Relaxed structures from a DFT study of interstitial H near the interface of SiO2 on 4H-SiC(1-100)

They can include metastable forms and reference structures, such as a clean host or a free molecule. Learned potentials proposed many of the starting structures, and made any amorphous part.

A periodic cell (C160H9O138Si224, charge +1), relaxed in HSE06:
531
Lattice="12.3112 10.0772 0 -12.3112 10.0772 0 -0.1149 0.7693 25.09" pbc="T T T"
Si -4.684 5.166 0.197
Si 4.533 5.278 0.178
C -4.542 7.071 0.209
C 7.77 7.071 0.209
C -7.698 7.19 0.165
C 1.496 7.183 0.249
C 4.614 7.191 0.164
H -9.269 10.023 0.183
H 3.044 10.028 0.189
Si -4.681 15.244 0.194
Si 4.532 15.354 0.184
Si 1.483 5.293 0.32
Si 1.485 15.369 0.329
C 1.496 17.258 0.253
Si -1.562 5.143 0.36
C -1.565 7.035 0.376
Si -1.556 15.22 0.365
C -1.564 17.112 0.379
Si 3.031 2.783 1.122
C -3.156 4.539 1.141
Si -9.248 7.758 1.139
Si -6.139 7.768 1.062
Si 3.063 7.761 1.137
Si 6.172 7.77 1.062
Si -6.208 12.766 1.144
Si 3.032 12.861 1.132
C -3.153 14.617 1.139
C -6.231 14.652 1.057
C 6.079 14.652 1.063
Si -0.014 2.647 1.164
Si -3.123 2.695 1.24
C -0.009 4.533 1.177
C 3.039 4.676 1.187
Si -3.091 7.755 1.209
Si -0.026 7.759 1.191
Si 9.219 7.755 1.211
C -9.262 9.627 1.207
C -0.069 9.637 1.209
C 3.05 9.628 1.211
C -6.136 9.652 1.172
C -3.111 9.651 1.195
C 6.173 9.653 1.176
C 9.197 9.651 1.198
Si -0.01 12.725 1.173
Si -3.119 12.772 1.237
Si 6.101 12.767 1.152
C -0.006 14.611 1.19
C 3.04 14.753 1.197
Si -0.026 17.834 1.194
C -0.073 19.713 1.207
C 1.533 2.084 2.03
Si -10.807 10.268 2.046
Si -7.712 10.277 2.026
Si 4.599 10.279 2.033
C -7.756 12.176 2.004
C 1.536 12.163 2.042
C 4.556 12.177 2.015
C -1.563 2.079 2.082
Si -4.639 10.265 2.097
Si -1.582 10.262 2.107
Si 1.506 10.27 2.052
Si 7.67 10.265 2.102
Si 10.728 10.261 2.107
C -4.671 12.161 2.073
C -1.562 12.156 2.085
C 7.637 12.161 2.08
Si -6.197 5.215 2.881
Si -3.128 5.21 2.922
Si -0.029 5.199 2.943
Si 3.048 5.25 2.946
Si 6.116 5.215 2.873
C -6.156 7.114 2.861
C -0.021 7.1 2.95
C 3.059 7.137 2.926
C 6.154 7.115 2.862
Si -3.124 15.288 2.92
C 3.059 17.213 2.927
C -3.097 7.105 2.958
Si -0.024 15.276 2.958
Si 3.05 15.326 2.957
C -3.099 17.183 2.961
C -0.022 17.176 2.953
Si -1.566 2.703 3.839
Si 1.514 2.704 3.808
C -4.664 4.592 3.808
C -1.58 4.59 3.821
C 1.508 4.594 3.828
C 4.59 4.597 3.8
Si -7.702 7.748 3.786
Si -4.642 7.732 3.815
Si -1.558 7.731 3.841
Si 1.518 7.747 3.826
Si 7.668 7.734 3.817
Si 4.609 7.751 3.785
C -10.809 9.631 3.825
C -7.711 9.637 3.807
C 1.506 9.634 3.831
C 4.6 9.639 3.815
Si -7.736 12.782 3.791
Si -4.653 12.781 3.827
Si -1.565 12.78 3.842
Si 1.518 12.782 3.822
Si 4.575 12.785 3.804
Si 7.655 12.782 3.836
C -4.661 14.669 3.801
C -1.581 14.667 3.826
C 1.516 14.671 3.85
C 4.59 14.675 3.813
Si -1.559 17.807 3.843
Si 1.517 17.82 3.827
C -4.636 9.621 3.852
C -1.569 9.619 3.863
C 7.672 9.622 3.858
C 10.74 9.619 3.863
Si -0.027 0.183 4.723
C -0.025 2.081 4.711
Si -9.261 10.254 4.692
Si -6.181 10.259 4.703
Si -3.103 10.258 4.736
Si -0.026 10.261 4.726
Si 3.053 10.261 4.703
Si 6.128 10.263 4.714
Si 9.208 10.258 4.738
C -9.267 12.15 4.686
C -6.193 12.153 4.682
C -3.108 12.156 4.722
C -0.025 12.158 4.716
C 3.048 12.156 4.707
C 6.115 12.155 4.698
C 9.204 12.155 4.722
Si -4.65 5.223 5.587
Si -1.573 5.225 5.597
Si 1.494 5.225 5.589
Si 4.59 5.226 5.567
C -7.71 7.12 5.575
C -4.638 7.114 5.592
C -1.56 7.115 5.616
C 1.514 7.119 5.611
C 4.601 7.121 5.577
C 7.669 7.116 5.597
Si -4.646 15.301 5.577
Si -1.573 15.302 5.602
Si 1.508 15.3 5.619
Si 4.591 15.302 5.585
C -1.564 17.192 5.617
C 1.512 17.193 5.611
C 3.036 4.588 6.445
Si -9.273 12.771 6.447
Si -6.182 12.772 6.441
C -6.186 14.664 6.449
Si -0.033 2.706 6.48
C -3.104 4.595 6.484
C -0.04 4.596 6.499
Si -6.172 7.738 6.469
Si -3.101 7.743 6.489
Si -0.028 7.743 6.503
Si 3.062 7.744 6.479
Si 6.135 7.745 6.473
C -9.267 9.62 6.472
C -6.172 9.623 6.475
C -3.095 9.632 6.506
C -0.027 9.63 6.503
C 3.05 9.629 6.487
C 6.133 9.63 6.489
C 9.216 9.632 6.509
Si -3.101 12.783 6.492
Si -0.033 12.784 6.485
Si 3.045 12.781 6.474
Si 6.126 12.78 6.461
Si 9.211 12.783 6.491
C -3.11 14.673 6.49
C -0.042 14.673 6.502
C 3.055 14.672 6.499
C 6.122 14.667 6.468
Si -3.101 17.821 6.492
Si -0.029 17.818 6.503
Si 3.059 17.811 6.479
C -0.028 19.707 6.499
Si -7.72 10.234 7.33
C -7.722 12.116 7.28
C 4.59 12.15 7.333
C -1.558 2.089 7.395
C 1.501 2.079 7.354
Si -10.802 10.259 7.37
Si -4.638 10.262 7.367
Si -1.558 10.268 7.394
Si 1.509 10.264 7.377
Si 4.591 10.255 7.361
Si 7.675 10.266 7.371
Si 10.755 10.267 7.395
C -4.651 12.159 7.354
C -1.56 12.166 7.397
C 1.498 12.157 7.36
C 7.666 12.158 7.354
Si 3.006 5.22 8.199
C -6.164 7.118 8.242
Si -6.162 15.305 8.201
Si 6.124 15.303 8.232
Si -3.102 5.231 8.259
Si -0.052 5.228 8.281
C -3.098 7.125 8.268
C -0.033 7.12 8.293
C 3.064 7.108 8.276
C 6.147 7.111 8.254
Si -3.102 15.31 8.268
Si -0.048 15.305 8.281
Si 3.055 15.301 8.281
C -3.099 17.201 8.272
C -0.036 17.198 8.29
C 3.064 17.196 8.27
C 4.578 4.504 8.928
Si -7.72 12.706 9.014
Si 1.488 2.696 9.121
C -4.652 4.599 9.094
Si -7.686 7.733 9.137
Si 4.626 7.715 9.146
Si -4.635 7.751 9.147
C -7.712 9.622 9.113
C -4.63 9.64 9.142
C 4.599 9.601 9.136
C 7.684 9.639 9.146
Si -4.647 12.788 9.12
Si 1.489 12.777 9.126
Si 4.595 12.787 9.079
Si 7.666 12.79 9.117
C -4.664 14.679 9.119
Si -1.557 2.716 9.18
C -1.581 4.608 9.209
C 1.498 4.591 9.155
Si 1.515 7.749 9.154
Si -1.58 7.753 9.181
Si 7.682 7.758 9.15
C -10.807 9.633 9.153
C -1.551 9.641 9.175
C 1.505 9.631 9.16
C 10.761 9.642 9.176
Si -1.557 12.793 9.181
C -1.585 14.686 9.213
C 1.49 14.668 9.15
C 4.61 14.674 9.166
Si -1.577 17.83 9.183
Si 1.516 17.822 9.151
C -9.251 12.13 9.907
C 3.055 12.125 9.912
H 4.361 4.658 9.987
Si -9.249 10.224 10.004
Si 3.062 10.231 10.011
Si -6.18 10.267 9.988
Si -3.091 10.277 10.039
Si 6.135 10.276 9.991
Si 9.223 10.282 10.044
C -6.209 12.165 9.961
C -3.116 12.161 10.013
C 6.112 12.154 9.955
C 9.199 12.164 10.017
C -0.01 2.102 10.102
Si -0.022 10.276 10.085
C -0.014 12.179 10.106
Si -0.019 20.351 10.082
Si -4.659 5.241 10.837
Si 1.492 5.255 10.922
C -7.642 7.12 10.924
C -4.628 7.14 10.93
C 1.527 7.139 10.943
C 7.685 7.156 10.942
Si -4.655 15.342 10.86
Si 1.484 15.318 10.915
C 1.521 17.209 10.929
Si -1.592 5.264 11.01
C -1.598 7.157 10.988
C 4.684 7.152 10.984
Si -1.587 15.34 11.015
Si 4.651 15.303 10.974
C -1.598 17.234 10.992
Si 4.694 5.407 11.516
Si -9.258 12.769 11.609
Si 3.037 12.786 11.606
Si -6.251 12.754 11.725
Si 6.073 12.765 11.707
C 3.036 14.673 11.737
C -3.186 4.575 11.777
C 3.042 4.597 11.799
Si 3.092 7.731 11.799
Si -6.133 7.809 11.824
Si -0.039 7.773 11.81
Si 6.216 7.871 11.849
C -9.231 9.576 11.788
C 3.078 9.586 11.806
C -6.171 9.687 11.751
C -3.085 9.701 11.829
C 6.151 9.716 11.766
C 9.23 9.71 11.836
Si -3.095 12.765 11.779
Si 9.216 12.775 11.786
C -3.186 14.647 11.787
C 6.212 14.636 11.847
Si -0.025 17.844 11.808
Si 3.114 17.777 11.767
Si -0.01 2.757 11.913
C -0.035 4.657 11.926
Si -3.138 7.825 11.869
C -0.016 9.634 11.884
Si -0.012 12.837 11.919
C -6.067 14.644 11.947
C -0.045 14.732 11.926
Si -3.122 17.913 11.876
C -0.012 19.71 11.882
C 1.62 2.063 12.641
Si -7.714 10.277 12.648
C -7.794 12.176 12.604
C -4.7 12.204 12.626
C 4.517 12.186 12.586
C 7.612 12.218 12.632
C -1.568 2.099 12.707
Si -10.735 10.228 12.686
Si 1.566 10.24 12.696
Si -4.656 10.332 12.654
Si 4.599 10.305 12.657
Si 7.667 10.358 12.675
C 1.615 12.141 12.651
C -1.576 12.171 12.707
Si -1.549 10.299 12.791
Si 10.771 10.304 12.79
O -3.613 4.958 13.126
O 3.302 6.884 13.231
O -3.559 15.004 13.161
O 3.284 17.01 13.219
O -0.09 7.107 13.307
O -0.078 17.184 13.306
Si 2.988 15.422 13.44
Si 2.913 5.323 13.533
O -5.924 7.518 13.452
O 6.397 7.531 13.467
O -3.341 7.579 13.498
Si 7.158 14.54 13.511
O -3.336 17.651 13.503
Si 0.029 5.514 13.621
Si -5.069 14.492 13.586
Si 0.08 15.59 13.616
H -1.636 2.49 13.731
H -1.645 12.562 13.731
O 2.113 2.551 13.923
O 2.121 12.619 13.928
O -4.948 12.88 13.892
O 7.323 12.93 13.868
H -7.673 9.83 14.053
H 4.644 9.844 14.058
Si -8.56 12.851 14.139
Si 3.761 12.872 14.119
O -10.567 9.74 14.219
O -4.701 9.74 14.171
O 1.734 9.721 14.22
O 7.627 9.745 14.186
O 1.564 15.337 14.182
O 1.498 5.266 14.251
Si -4.654 8.112 14.329
Si 7.676 8.122 14.344
O 4 14.494 14.314
O 3.97 4.408 14.357
O -1.488 9.84 14.362
O 10.826 9.844 14.36
O -5.676 5.135 14.844
O -0.975 5.092 14.805
O -0.918 15.171 14.81
O -5.647 15.179 14.884
O -8.123 12.163 15.499
O 4.189 12.174 15.482
O 2.795 7.751 15.738
Si 1.762 9.012 15.671
O 2.801 17.838 15.74
Si 1.772 19.096 15.665
O -4.657 7.844 15.92
O 7.667 7.837 15.931
Si -1.126 9.425 15.894
O 0.245 18.622 15.947
Si -1.117 19.505 15.889
O 0.237 8.539 15.956
Si -0.99 4.687 16.377
O 5.073 6.417 16.44
Si -0.972 14.764 16.376
Si -6.204 15.247 16.404
Si 6.107 15.252 16.369
O -1.302 3.103 16.46
O -7.233 6.426 16.452
O -1.289 13.179 16.458
O -2.356 8.688 16.602
O -2.345 18.765 16.599
Si -8.319 7.541 16.833
Si 3.991 7.54 16.83
O -10.02 10.112 16.752
O 2.292 10.104 16.752
O -0.795 10.707 16.795
O 11.517 10.71 16.793
Si -8.118 12.922 16.935
Si 4.199 12.928 16.916
O 5.485 13.877 16.944
O -6.831 13.87 16.964
O 2.95 3.861 17.103
O 0.447 4.933 17.121
O -2.185 5.459 17.114
O -7.682 9.038 17.095
O 4.631 9.035 17.079
O 2.955 13.939 17.106
O 0.449 15.011 17.146
O -2.193 15.526 17.087
O -4.884 5.278 17.24
Si -3.807 8.367 17.239
Si 8.522 8.366 17.248
O -4.899 15.368 17.29
Si -0.62 2.044 17.475
Si -0.612 12.12 17.476
O 0.928 2.436 17.711
Si -8.717 10.155 17.727
Si 3.603 10.158 17.717
O 0.936 12.508 17.714
Si 1.523 3.936 17.839
Si 1.533 14.008 17.847
O -8.13 11.654 17.941
O 4.192 11.654 17.921
Si -3.524 5.542 18.017
O 7.788 9.646 17.969
O -4.531 9.651 17.966
Si -3.509 15.618 18.023
O 3.265 7.119 18.216
O 3.258 17.195 18.216
O -3.648 7.152 18.333
O -3.618 17.229 18.34
O -1.278 2.147 18.935
O -1.273 12.224 18.936
O -3.453 4.376 19.155
O -9.12 9.602 19.194
O 3.208 9.606 19.186
O -3.427 14.45 19.157
O 1.795 4.346 19.372
O 1.806 14.412 19.382
Si -4.301 10.213 19.506
Si 8.013 10.213 19.509
Si -8.977 8.024 19.56
Si 3.339 8.029 19.559
O -2.733 9.798 19.641
O 9.582 9.798 19.644
O -4.43 11.873 19.787
O 7.88 11.871 19.79
O -7.5 7.778 20.153
O 4.812 7.776 20.157
Si -3.76 13.334 20.322
Si 8.542 13.337 20.322
O -0.618 8.179 20.362
O -0.614 18.258 20.367
Si -1.039 2.178 20.537
O 2.078 7.635 20.458
O -5.31 9.323 20.468
O 7.002 9.322 20.469
Si -1.035 12.251 20.538
O 2.081 17.702 20.466
Si -1.646 9.388 20.76
Si -1.642 19.467 20.763
Si 1.2 4.355 20.875
Si 1.203 14.426 20.881
O 0.188 3.104 21.015
O 0.191 13.176 21.021
O -2.416 2.812 21.093
O 0.398 5.758 21.06
Si 0.614 7.364 21.073
Si -6.209 8.076 21.071
Si 6.105 8.076 21.074
O -0.787 10.735 21.056
O 11.522 10.741 21.058
O -2.413 12.881 21.097
O 0.397 15.829 21.061
Si 0.614 17.435 21.077
O -5.385 6.687 21.252
O 6.93 6.688 21.252
O -4.534 14.27 21.437
O 7.77 14.267 21.442
O 2.43 4.156 21.945
O -2.634 8.979 21.962
O 9.681 8.98 21.965
O 2.429 14.229 21.956
Si -4.521 5.655 22.171
Si -4.516 15.732 22.17
O -3.082 6.431 22.361
O -3.077 16.509 22.362
O -6.828 8.355 22.531
O 5.487 8.358 22.533
O 0.633 7.908 22.581
O 0.633 17.976 22.586
Si -2.939 7.892 23.082
O -9.374 8.978 23.14
O 2.94 8.978 23.137
Si -2.936 17.97 23.084
Si 2.742 4.513 23.494
Si 2.741 14.587 23.503
Si -7.835 8.934 23.626
Si 4.477 8.937 23.626
O -5.002 5.474 23.723
Si 1.41 8.798 23.658
O -11.548 10.3 23.703
O 0.77 10.307 23.706
O -4.998 15.55 23.721
Si 1.409 18.87 23.661
O 4.091 5.421 23.76
O -7.338 10.495 23.757
O 4.97 10.498 23.76
O 4.09 15.496 23.768
O 1.459 5.424 23.913
O -4.308 8.239 23.928
O 8.005 8.24 23.929
O -1.812 10.946 23.914
O 10.492 10.944 23.914
O -4.657 10.977 23.88
O 7.649 10.977 23.883
O 1.458 15.497 23.924
H -1.632 5.497 24.04
H -1.617 15.574 24.045
O -1.665 8.114 24.063
O -1.663 18.191 24.067
Si -0.331 1.034 24.58
O 2.858 3.267 24.568
Si -0.325 11.115 24.583
Si -6.132 11.194 24.569
Si 6.175 11.196 24.574
Si -3.235 11.283 24.619
Si 9.07 11.283 24.622
O 2.859 13.342 24.579
O -0.095 2.65 24.779
O -0.09 12.731 24.787
O -6.344 12.801 24.758
O 5.963 12.802 24.766
O -3.223 12.903 24.829
O 9.082 12.902 24.832
